Relaxed structures from a DFT study of these cases:
- an In vacancy near the interface of amorphous HfO2 on amorphous In3GaZn2O8
- an In vacancy with added 3 H near the interface of amorphous HfO2 on amorphous In3GaZn2O8

They can include metastable forms and reference structures, such as a clean host or a free molecule. Learned potentials proposed many of the starting structures, and made any amorphous part.

A periodic cell (Ga10H3Hf40In29O160Zn20, charge +4, net moment 2 μB), relaxed in r2SCAN:
262
Lattice="11 0 0 0 11 0 0 0 26.6804" pbc="T T T"
O 7.866 0.904 0.064
In 1.705 9.238 0.246
O 4.351 5.717 0.335
O 5.066 0.015 0.531
Ga 0.832 4.083 0.741
O 3.444 8.237 0.725
O 10.501 5.406 0.925
In 9.625 1.826 0.952
Zn 5.005 1.904 1.03
O 0.35 7.807 1.156
O 6.981 5.313 1.434
Zn 6.893 7.374 1.45
O 7.417 9.595 1.494
O 8.818 7.344 1.624
In 9.656 9.368 1.786
In 1.872 0.959 1.946
O 0.559 2.614 1.923
In 4.793 9.487 1.934
O 0.693 10.226 1.905
O 1.919 5.043 2.004
Zn 7.152 0.448 2.065
In 3.64 6.487 2.103
In 8.87 5.24 2.333
O 3.546 2.173 2.369
Zn 5.897 4.113 2.442
Ga 0.71 6.453 2.412
O 9.152 0.364 2.47
O 6.364 2.253 2.512
O 9.09 3.167 2.761
O 5.373 7.611 2.768
O 3.124 10.432 2.938
Zn 2.991 3.784 3.274
O 2.1 7.334 3.3
O 4.572 5.003 3.478
O 5.819 10.709 3.451
Zn 4.29 0.895 3.747
O 10.497 5.887 3.68
In 1.526 9.255 3.677
O 10.249 9.075 3.902
Zn 7.699 2.35 3.958
In 10.95 3.39 3.952
O 0.626 1.275 4.243
O 7.879 5.631 4.217
In 9.917 0.103 4.52
In 5.764 6.564 4.641
In 9.241 7.362 4.693
O 1.841 3.819 4.817
O 7.991 0.652 4.999
O 7.275 8.061 4.985
In 6.625 9.939 5.269
O 3.52 1.424 5.396
O 9.755 3.645 5.63
O 7.021 3.051 5.672
O 3.829 6.904 5.667
O 1.837 9.331 5.725
Ga 8.067 4.605 5.785
In 1.538 1.314 6.146
In 2.609 5.236 6.123
O 6.283 5.421 6.306
O 4.708 9.749 6.286
Ga 3.336 8.487 6.433
O 10.672 0.087 6.545
O 9.952 7.96 6.582
Ga 4.253 0.482 6.792
Zn 5.426 3.621 6.837
In 7.586 1.421 6.993
Zn 0.342 9.249 6.964
O 7.309 10.354 7.237
O 0.915 5.51 7.275
O 5.515 1.642 7.433
O 8.767 5.362 7.42
O 3.766 4.293 7.549
In 10.506 3.967 7.636
O 2.724 0.413 7.809
O 0.83 2.305 7.914
Ga 9.266 7.05 7.965
O 9.03 2.368 8.106
Zn 6.664 6.024 8.052
O 2.724 8.16 8.188
In 10.33 0.662 8.544
Zn 1.416 6.755 8.598
O 5.149 7.296 8.842
O 6.288 4.3 8.938
O 7.678 7.486 8.883
O 0.505 9.738 8.935
In 6.899 9.535 9.049
Zn 2.131 2.02 9.325
In 2.704 9.942 9.345
Zn 5.367 1.317 9.409
O 10.57 7.112 9.364
In 4.274 4.512 9.581
O 7.217 1.371 9.742
O 8.925 10.108 9.672
O 4.878 10.404 9.651
In 7.973 3.425 9.794
O 9.992 4.312 9.799
O 3.969 2.491 9.883
O 2.462 5.849 10.123
O 4.982 6.722 10.058
Ga 10.283 8.918 10.165
H 3.053 6.595 10.299
O 10.408 1.178 10.528
O 2.351 0.473 10.717
Ga 9.801 5.939 10.808
H 3.815 8.152 11.022
O 1.649 3.061 11.121
O 6.55 9.108 11.131
In 8.44 0.629 11.234
O 7.985 5.347 11.255
In 7.101 7.176 11.323
O 9.199 7.749 11.34
O 3.349 8.912 11.415
In 10.621 3.028 11.618
Ga 5.073 10.142 11.59
Zn 0.777 0.353 11.801
O 8.521 2.744 11.794
O 0.15 9.457 11.833
In 3.544 1.956 11.914
O 4.046 4.205 11.954
In 2.018 4.869 12.1
O 5.423 0.903 12.227
O 10.903 5.34 12.174
H 4.481 7.15 12.416
O 5.336 6.8 12.71
In 1.52 8.324 12.902
Zn 8.05 4.222 12.965
O 8.198 10.637 13.019
O 10.846 1.441 13.118
In 9.287 8.829 13.164
Ga 4.896 5.045 13.32
O 2.513 6.547 13.313
O 2.629 1.011 13.548
O 5.124 9.822 13.562
O 6.358 4.105 13.782
O 1.194 3.909 13.909
O 7.745 7.598 13.856
O 10.783 7.584 13.927
Hf 6.317 0.439 14.249
Zn 5.973 8.163 14.161
O 9.24 4.63 14.406
Hf 0.027 5.618 14.411
Zn 3.385 10.432 14.434
Zn 9.757 0.711 14.683
Hf 1.171 2.02 14.7
O 2.333 8.776 14.748
O 4.278 5.26 15.038
O 5.212 1.936 15.085
O 0.463 10.9 15.331
O 8.024 0.473 15.378
Zn 8.276 6.72 15.522
Hf 3.155 6.98 15.47
O 10.413 2.411 15.638
O 4.931 7.954 15.719
Hf 5.84 3.903 15.804
O 1.495 5.882 15.888
O 5.745 10.693 16.073
O 2.45 2.405 16.215
O 10.007 5.987 16.245
O 3.053 10.77 16.333
O 7.504 2.83 16.369
Hf 9.276 3.895 16.436
O 6.947 5.484 16.359
Hf 1.321 9.746 16.708
Hf 4.319 1.225 16.863
O 7.667 7.986 16.976
Hf 7.819 0.964 17.34
O 4.66 3.408 17.34
O 2.513 7.837 17.321
Hf 5.825 8.958 17.256
O 10.809 8.302 17.38
O 0.124 4.115 17.588
O 9.498 10.708 17.644
Hf 0.636 6.426 17.702
Hf 2.004 3.327 17.921
O 8.628 4.669 18.204
O 5.95 1.278 18.27
O 9.236 2.098 18.262
Hf 7.079 6.032 18.349
Hf 9.044 8.828 18.325
O 5.321 7.4 18.443
O 4.494 9.927 18.536
O 7.231 10.055 18.503
O 1.274 10.683 18.486
O 3.355 1.886 18.67
O 2.176 5.184 18.731
O 0.882 2.148 19.134
Hf 10.474 0.573 19.257
O 5.994 4.809 19.335
Hf 5.235 3.002 19.443
Hf 3.597 8.162 19.39
Hf 10.046 3.693 19.451
O 10.668 5.875 19.513
O 8.342 7.212 19.473
O 1.475 7.72 19.741
O 10.01 9.5 19.991
Hf 2.498 0.673 20.093
Hf 5.909 10.727 20.056
O 6.819 2.401 20.49
O 4.511 1.045 20.725
O 9.811 1.96 20.726
O 8.694 4.517 20.729
Hf 1.523 5.784 20.659
O 3.62 6.592 20.663
O 2.713 9.704 20.737
O 5.093 9.064 20.924
O 0.634 0.19 21.017
O 0.478 4.002 21.048
O 4.288 3.693 21.131
Hf 9.285 6.361 21.144
Hf 0.695 9.077 21.2
O 7.357 10.678 21.384
O 2.296 1.933 21.713
O 0.094 6.986 21.892
Hf 7.488 3.458 21.976
Hf 0.319 2.149 22.085
O 8.014 7.622 22.092
Hf 4.4 5.492 22.209
O 6.413 5.183 22.384
O 2.262 5.635 22.546
Hf 4.135 2.153 22.649
Hf 3.903 9.131 22.597
Hf 8.192 9.532 22.671
O 1.956 8.564 22.832
O 10.2 9.415 22.805
O 4.177 0.034 23.12
O 8.861 5.372 23.092
O 6.182 2.355 23.261
O 8.856 2.612 23.309
O 4.802 7.358 23.281
O 4.03 4.054 23.617
O 0.594 0.67 23.736
O 0.42 3.247 23.822
Hf 7.253 6.568 23.785
Hf 1.347 6.862 23.824
O 7.246 8.634 24.274
O 8.581 10.915 24.304
O 3.205 1.844 24.567
Hf 9.713 4.194 24.55
Hf 7.477 1.724 24.696
Hf 10.496 10.253 24.693
O 6.118 0.178 24.927
O 10.929 5.9 24.913
O 3.752 9.189 24.868
O 5.759 5.787 25.001
O 2.805 6.301 25.066
O 0.563 8.493 25.247
Hf 4.112 0.117 25.253
Hf 1.166 1.9 25.269
O 8.39 6.248 25.508
O 8.072 3.467 25.576
Hf 3.862 4.296 25.586
Hf 4.481 7.362 25.579
Hf 7.275 9.858 26.018
O 10.821 0.575 26.217
O 10.609 3.131 26.212
O 9.275 9.135 26.232
O 5.331 3.125 26.295
O 2.18 3.496 26.305
Zn 6.776 4.699 26.297
Hf 10.024 7.098 26.334
O 2.373 0.292 26.508
O 6.035 8.297 26.607

A periodic cell (Ga10H3Hf40In29O160Zn20, charge +4, net moment 2 μB), relaxed in r2SCAN:
262
Lattice="11 0 0 0 11 0 0 0 26.6804" pbc="T T T"
O 7.894 0.939 0.01
In 1.717 9.216 0.245
O 4.343 5.707 0.359
O 5.065 10.991 0.525
Ga 0.819 4.059 0.738
O 3.45 8.226 0.777
In 9.625 1.805 0.944
Zn 5.046 1.872 1.042
O 10.505 5.38 0.952
O 0.415 7.763 1.166
Zn 6.89 7.357 1.417
O 6.96 5.278 1.455
O 7.402 9.611 1.49
O 8.841 7.321 1.606
In 9.576 9.388 1.8
In 1.883 0.916 1.906
O 0.575 2.578 1.917
O 0.666 10.2 1.893
O 1.937 5.039 1.966
In 4.865 9.473 1.953
Zn 7.167 0.419 2.13
In 3.641 6.486 2.134
In 8.851 5.25 2.327
O 3.556 2.111 2.379
Ga 0.696 6.404 2.417
O 9.189 0.413 2.521
O 6.364 2.254 2.502
Zn 5.88 4.105 2.49
O 9.106 3.184 2.751
O 5.384 7.578 2.809
O 3.117 10.384 2.928
Zn 2.964 3.742 3.174
O 2.072 7.235 3.423
O 5.793 10.685 3.541
O 4.546 4.969 3.565
In 1.508 9.204 3.624
O 10.478 5.873 3.703
Zn 4.24 0.833 3.791
Zn 7.754 2.27 3.874
In 10.913 3.336 3.94
O 10.234 9.063 3.902
O 7.854 5.641 4.231
O 0.645 1.273 4.305
In 9.944 0.083 4.542
O 1.783 3.864 4.685
In 5.787 6.566 4.678
In 9.249 7.356 4.699
O 8.017 0.638 5.029
O 7.293 8.039 5.125
In 6.636 9.933 5.309
O 3.591 1.473 5.473
O 6.978 3.016 5.528
O 9.711 3.615 5.647
O 3.845 6.975 5.683
O 1.84 9.448 5.678
Ga 8.045 4.574 5.755
In 2.473 5.396 5.833
In 1.564 1.23 6.188
Zn 5.222 3.453 6.216
O 6.255 5.326 6.344
Ga 3.315 8.574 6.393
O 4.726 9.777 6.364
O 10.656 0.065 6.588
O 10.055 7.921 6.575
Ga 4.289 0.501 6.892
In 7.557 1.469 6.966
O 3.662 4.141 7.044
Zn 0.396 9.255 6.998
O 0.967 5.44 7.272
O 7.296 10.417 7.282
O 8.755 5.375 7.415
O 5.509 1.742 7.503
In 10.493 3.942 7.637
O 2.742 0.384 7.881
O 0.808 2.272 7.931
Ga 9.284 7.084 7.955
O 8.964 2.396 8.133
Zn 6.822 5.901 8.064
O 2.626 8.187 8.109
Zn 1.441 6.731 8.549
O 4.886 6.977 8.455
In 10.285 0.662 8.564
O 7.674 7.511 8.81
In 4.187 4.302 8.973
O 0.529 9.755 8.968
In 6.978 9.556 9.092
O 6.209 4.537 9.316
Zn 2.081 1.921 9.353
O 10.616 7.088 9.353
In 2.732 9.841 9.448
Zn 5.36 1.274 9.498
O 4.966 7.464 9.579
O 4.898 10.357 9.634
O 8.968 10.113 9.709
O 7.204 1.392 9.835
O 9.971 4.289 9.798
O 3.958 2.514 9.933
In 7.937 3.43 9.868
O 2.764 5.71 10.001
Ga 10.35 8.921 10.187
H 3.263 6.498 10.273
O 10.386 1.206 10.548
O 2.314 0.453 10.72
Ga 9.835 5.931 10.787
O 1.637 3.006 11.127
O 6.587 9.115 11.157
In 8.448 0.62 11.292
O 8.053 5.388 11.302
O 9.303 7.758 11.353
O 3.38 8.879 11.461
H 4.827 3.942 11.65
In 7.25 7.237 11.566
Ga 4.988 10.004 11.604
In 10.588 3.033 11.676
Zn 0.738 0.32 11.824
O 0.252 9.417 11.847
O 8.475 2.757 11.879
In 3.465 1.8 11.956
In 2.028 4.819 11.98
O 10.957 5.305 12.129
O 5.36 0.824 12.197
H 4.563 7.452 12.154
O 4.085 4.005 12.27
O 5.301 6.926 12.548
In 1.797 8.267 12.796
Zn 7.943 4.267 13.01
O 10.84 1.443 13.126
O 8.364 10.596 13.07
O 2.754 6.365 13.194
In 9.512 8.82 13.199
Ga 4.638 5.394 13.475
O 2.578 0.92 13.604
O 5.154 9.806 13.605
O 6.23 4.47 13.78
O -0.001 7.51 13.822
O 7.821 7.624 13.806
O 1.216 3.876 13.883
Zn 6.041 8.186 14.18
Hf 6.278 0.449 14.268
O 9.251 4.621 14.376
Hf 0.068 5.572 14.396
Zn 3.406 10.374 14.485
Zn 9.707 0.695 14.654
Hf 1.144 1.995 14.727
O 2.378 8.704 14.747
O 5.213 1.982 15.04
O 4.24 5.343 15.255
O 0.409 10.878 15.34
O 7.975 0.486 15.387
Zn 8.272 6.737 15.528
O 10.388 2.406 15.638
Hf 3.17 7.066 15.684
O 4.992 7.989 15.721
Hf 5.826 3.951 15.775
O 1.494 5.926 15.883
O 5.682 10.732 16.08
O 2.436 2.427 16.218
O 10.004 6.001 16.206
O 7.489 2.854 16.336
Hf 9.255 3.909 16.425
O 6.969 5.503 16.366
O 3.011 10.792 16.352
Hf 1.28 9.785 16.753
Hf 4.301 1.266 16.861
O 7.678 8.027 16.96
Hf 7.809 0.999 17.349
O 4.664 3.416 17.323
Hf 5.833 8.998 17.288
O 2.533 7.907 17.412
O 10.802 8.302 17.391
O 0.112 4.142 17.567
Hf 0.573 6.396 17.703
O 9.49 10.734 17.65
Hf 1.995 3.349 17.929
O 8.634 4.701 18.19
O 5.939 1.303 18.264
O 9.217 2.134 18.256
Hf 9.039 8.852 18.342
Hf 7.076 6.052 18.358
O 5.321 7.427 18.442
O 7.226 10.085 18.514
O 1.249 10.72 18.502
O 4.496 9.953 18.557
O 3.344 1.906 18.671
O 2.15 5.215 18.715
O 0.862 2.181 19.13
Hf 10.453 0.6 19.277
O 5.987 4.824 19.323
Hf 5.231 3.02 19.451
Hf 10.033 3.719 19.459
O 10.653 5.894 19.514
O 8.335 7.237 19.475
Hf 3.604 8.197 19.453
O 1.481 7.751 19.796
O 10.005 9.529 19.997
Hf 2.485 0.707 20.12
Hf 5.897 10.751 20.082
O 6.814 2.409 20.486
O 4.498 1.066 20.734
O 9.79 1.989 20.723
O 8.664 4.537 20.714
Hf 1.518 5.812 20.676
O 3.627 6.586 20.666
O 2.701 9.746 20.765
O 5.073 9.076 20.938
O 0.614 0.22 21.024
O 0.459 4.027 21.05
O 4.288 3.706 21.139
Hf 9.268 6.371 21.171
Hf 0.684 9.1 21.231
O 7.342 10.676 21.402
O 2.28 1.959 21.729
O 0.083 6.987 21.9
Hf 7.486 3.46 21.99
Hf 0.292 2.171 22.105
O 7.993 7.621 22.102
Hf 4.399 5.499 22.235
O 6.411 5.183 22.403
O 2.257 5.649 22.552
Hf 3.89 9.138 22.634
Hf 4.135 2.164 22.669
Hf 8.181 9.53 22.696
O 1.946 8.568 22.846
O 10.194 9.403 22.81
O 4.181 0.039 23.13
O 8.864 5.378 23.086
O 6.181 2.351 23.25
O 8.881 2.616 23.293
O 4.792 7.365 23.296
O 4.022 4.056 23.631
O 0.577 0.676 23.728
O 0.427 3.265 23.831
Hf 7.253 6.571 23.821
Hf 1.338 6.86 23.853
O 7.261 8.629 24.299
O 8.596 10.916 24.29
O 3.2 1.839 24.571
Hf 9.703 4.213 24.564
Hf 7.497 1.707 24.698
Hf 10.492 10.25 24.706
O 6.123 0.175 24.931
O 10.93 5.897 24.941
O 3.731 9.188 24.888
O 5.75 5.785 25.018
O 2.79 6.29 25.083
Hf 4.119 0.118 25.266
Hf 1.16 1.898 25.262
O 0.562 8.489 25.256
O 8.042 3.492 25.528
O 8.408 6.235 25.515
Hf 3.848 4.294 25.605
Hf 4.475 7.356 25.606
Hf 7.263 9.865 26.078
O 10.836 0.567 26.215
O 10.59 3.122 26.209
O 9.28 9.138 26.243
O 5.302 3.114 26.308
O 2.172 3.476 26.311
Zn 6.742 4.665 26.322
Hf 10.025 7.105 26.377
O 2.373 0.276 26.505
O 6.007 8.281 26.595

A periodic cell (Ga10H3Hf40In29O160Zn20, charge +4, net moment 2 μB), relaxed in r2SCAN:
262
Lattice="11 0 0 0 11 0 0 0 26.6804" pbc="T T T"
O 7.899 0.942 0.004
In 1.708 9.223 0.245
O 4.335 5.717 0.355
O 5.055 0.003 0.526
Ga 0.812 4.064 0.74
O 3.445 8.236 0.768
In 9.627 1.804 0.95
Zn 5.036 1.881 1.047
O 10.497 5.384 0.952
O 0.404 7.771 1.164
O 6.959 5.282 1.449
Zn 6.88 7.358 1.408
O 7.395 9.619 1.484
O 8.832 7.327 1.587
In 9.567 9.389 1.802
In 1.88 0.928 1.905
O 0.565 2.582 1.915
O 0.657 10.212 1.891
O 1.927 5.049 1.965
In 4.859 9.485 1.951
Zn 7.165 0.427 2.13
In 3.63 6.497 2.128
In 8.846 5.266 2.335
O 3.548 2.128 2.384
Ga 0.689 6.415 2.421
O 9.183 0.415 2.524
O 6.364 2.264 2.497
Zn 5.872 4.115 2.482
O 9.104 3.198 2.761
O 5.378 7.59 2.795
O 3.113 10.397 2.921
Zn 2.958 3.759 3.187
O 2.067 7.254 3.41
O 4.541 4.987 3.548
O 5.79 10.698 3.539
In 1.499 9.217 3.616
O 10.466 5.902 3.708
Zn 4.236 0.845 3.79
Zn 7.744 2.289 3.875
O 10.222 9.067 3.904
In 10.904 3.351 3.954
O 7.847 5.666 4.233
O 0.629 1.292 4.306
In 9.944 0.084 4.552
O 1.771 3.89 4.687
In 5.766 6.588 4.668
In 9.236 7.374 4.729
O 8.017 0.657 5.026
O 7.272 8.056 5.128
In 6.632 9.955 5.312
O 3.587 1.484 5.47
O 6.971 3.039 5.532
O 9.699 3.656 5.663
O 3.83 7.001 5.671
O 1.828 9.492 5.659
Ga 8.03 4.601 5.758
In 2.458 5.413 5.86
In 1.564 1.224 6.181
Zn 5.212 3.466 6.241
O 6.237 5.351 6.328
Ga 3.3 8.603 6.372
O 4.728 9.794 6.368
O 10.666 0.066 6.597
O 9.97 7.995 6.619
Ga 4.288 0.519 6.891
In 7.579 1.499 6.957
Zn 0.418 9.238 7.03
O 3.662 4.164 7.051
O 0.903 5.54 7.234
O 7.325 10.44 7.281
O 8.711 5.409 7.442
O 5.528 1.74 7.494
In 10.509 3.982 7.641
O 2.741 0.395 7.878
O 0.821 2.302 7.915
Zn 6.763 5.93 8.037
Ga 9.285 7.085 7.997
O 8.976 2.413 8.145
O 2.534 8.251 8.055
O 4.828 7.121 8.463
In 10.326 0.707 8.564
Zn 1.554 6.643 8.654
O 7.619 7.526 8.907
In 4.12 4.404 9.013
O 0.49 9.8 9
In 6.957 9.664 9.106
Zn 2.082 1.96 9.353
O 6.181 4.634 9.368
O 10.618 7.122 9.372
In 2.709 9.855 9.432
Zn 5.355 1.336 9.489
O 4.848 7.457 9.638
O 4.913 10.389 9.642
O 10.001 4.322 9.78
O 8.936 10.167 9.77
O 7.189 1.488 9.88
O 3.947 2.546 9.906
In 7.959 3.511 9.865
O 2.722 5.678 9.895
Ga 10.318 8.939 10.198
O 10.463 1.266 10.555
O 2.311 0.467 10.705
Ga 9.875 5.931 10.787
O 1.657 3.001 11.179
In 7.158 7.153 11.157
O 6.545 9.116 11.209
In 8.546 0.771 11.266
O 8.085 5.359 11.297
O 9.222 7.747 11.328
O 3.335 8.957 11.474
H 4.86 3.944 11.616
Ga 4.91 10.04 11.61
In 2.095 4.94 11.73
Zn 0.763 0.294 11.841
In 10.664 3.051 11.83
In 3.439 1.848 11.94
O 8.548 2.809 11.9
O 0.192 9.397 11.887
O 0.016 5.323 12.117
H 4.611 7.373 12.101
O 5.31 0.833 12.218
O 4.099 4.021 12.212
H 7.446 9.815 12.181
O 5.372 6.888 12.493
In 1.817 8.234 12.786
O 8.034 10.399 12.791
Zn 7.95 4.309 13.03
O 10.759 1.313 13.175
O 2.782 6.326 13.189
In 9.524 8.677 13.194
Ga 4.64 5.373 13.442
O 2.554 0.886 13.566
O 5.153 9.802 13.625
O 1.162 3.78 13.842
O 6.223 4.417 13.76
O 0.065 7.45 13.813
O 7.88 7.655 13.932
Zn 6.066 8.149 14.118
Hf 6.236 0.459 14.251
O 9.316 4.546 14.355
Hf 0.13 5.506 14.381
Zn 3.379 10.357 14.466
Hf 1.179 1.954 14.727
O 2.403 8.667 14.741
Zn 9.815 0.638 14.863
O 5.16 1.964 15.037
O 8.017 0.41 15.234
O 4.275 5.329 15.237
O 0.497 10.824 15.374
Zn 8.312 6.729 15.574
O 10.437 2.354 15.7
Hf 3.2 7.039 15.673
O 5.019 7.983 15.692
Hf 5.832 3.926 15.758
O 1.535 5.868 15.884
O 5.788 10.775 16.134
O 2.451 2.404 16.213
O 10.031 5.955 16.19
O 7.5 2.778 16.261
O 3.072 10.752 16.35
Hf 9.256 3.865 16.412
O 7.006 5.447 16.353
Hf 1.346 9.722 16.791
Hf 4.322 1.249 16.884
O 7.669 7.974 17.005
Hf 7.786 0.928 17.28
O 4.694 3.393 17.323
Hf 5.836 8.968 17.28
O 2.559 7.89 17.402
O 10.815 8.265 17.391
O 0.103 4.113 17.57
O 9.485 10.699 17.593
Hf 0.569 6.348 17.689
Hf 1.986 3.323 17.924
O 9.171 2.081 18.245
O 8.631 4.661 18.172
O 5.964 1.293 18.285
Hf 9.049 8.824 18.339
Hf 7.086 6.031 18.351
O 5.32 7.403 18.435
O 7.237 10.059 18.507
O 1.261 10.69 18.508
O 4.51 9.936 18.552
O 3.344 1.897 18.675
O 2.147 5.185 18.709
O 0.85 2.149 19.11
Hf 10.438 0.578 19.256
O 5.988 4.821 19.326
Hf 5.24 3.015 19.462
Hf 10.016 3.685 19.451
O 10.653 5.874 19.503
O 8.343 7.208 19.477
Hf 3.62 8.18 19.465
O 1.494 7.74 19.798
O 10.002 9.525 19.98
Hf 2.482 0.697 20.126
Hf 5.902 10.744 20.073
O 6.809 2.415 20.511
O 4.498 1.053 20.733
O 9.787 1.962 20.706
O 8.659 4.519 20.702
Hf 1.515 5.794 20.669
O 3.629 6.56 20.656
O 2.704 9.74 20.769
O 5.071 9.062 20.935
O 0.607 0.208 21.013
O 0.45 4.005 21.037
O 4.282 3.698 21.141
Hf 9.27 6.349 21.17
Hf 0.688 9.09 21.227
O 7.345 10.662 21.392
O 2.273 1.948 21.729
O 0.082 6.976 21.89
Hf 7.485 3.467 22.007
Hf 0.281 2.154 22.103
O 8.003 7.61 22.099
Hf 4.393 5.494 22.241
O 6.403 5.186 22.403
O 2.248 5.64 22.547
Hf 3.887 9.14 22.637
Hf 4.135 2.16 22.669
Hf 8.184 9.521 22.69
O 1.943 8.563 22.842
O 10.197 9.396 22.802
O 4.184 0.039 23.13
O 8.853 5.355 23.076
O 6.179 2.351 23.259
O 8.891 2.602 23.287
O 4.781 7.364 23.292
O 4.017 4.051 23.634
O 0.577 0.67 23.723
O 0.426 3.258 23.824
Hf 7.251 6.568 23.82
Hf 1.334 6.855 23.849
O 7.256 8.626 24.289
O 8.596 10.907 24.282
O 3.196 1.836 24.57
Hf 9.705 4.207 24.562
Hf 7.502 1.699 24.695
Hf 10.492 10.245 24.701
O 6.123 0.174 24.932
O 10.926 5.893 24.935
O 3.726 9.192 24.883
O 5.746 5.788 25.015
O 2.786 6.288 25.075
Hf 4.117 0.119 25.268
Hf 1.157 1.896 25.259
O 0.561 8.485 25.252
O 8.033 3.494 25.51
O 8.407 6.236 25.503
Hf 3.84 4.299 25.608
Hf 4.47 7.36 25.604
Hf 7.266 9.863 26.073
O 10.832 0.565 26.207
O 10.585 3.121 26.207
O 9.278 9.139 26.236
O 5.293 3.125 26.316
O 2.164 3.477 26.31
Zn 6.739 4.662 26.319
Hf 10.021 7.106 26.375
O 2.367 0.28 26.503
O 6.004 8.286 26.584
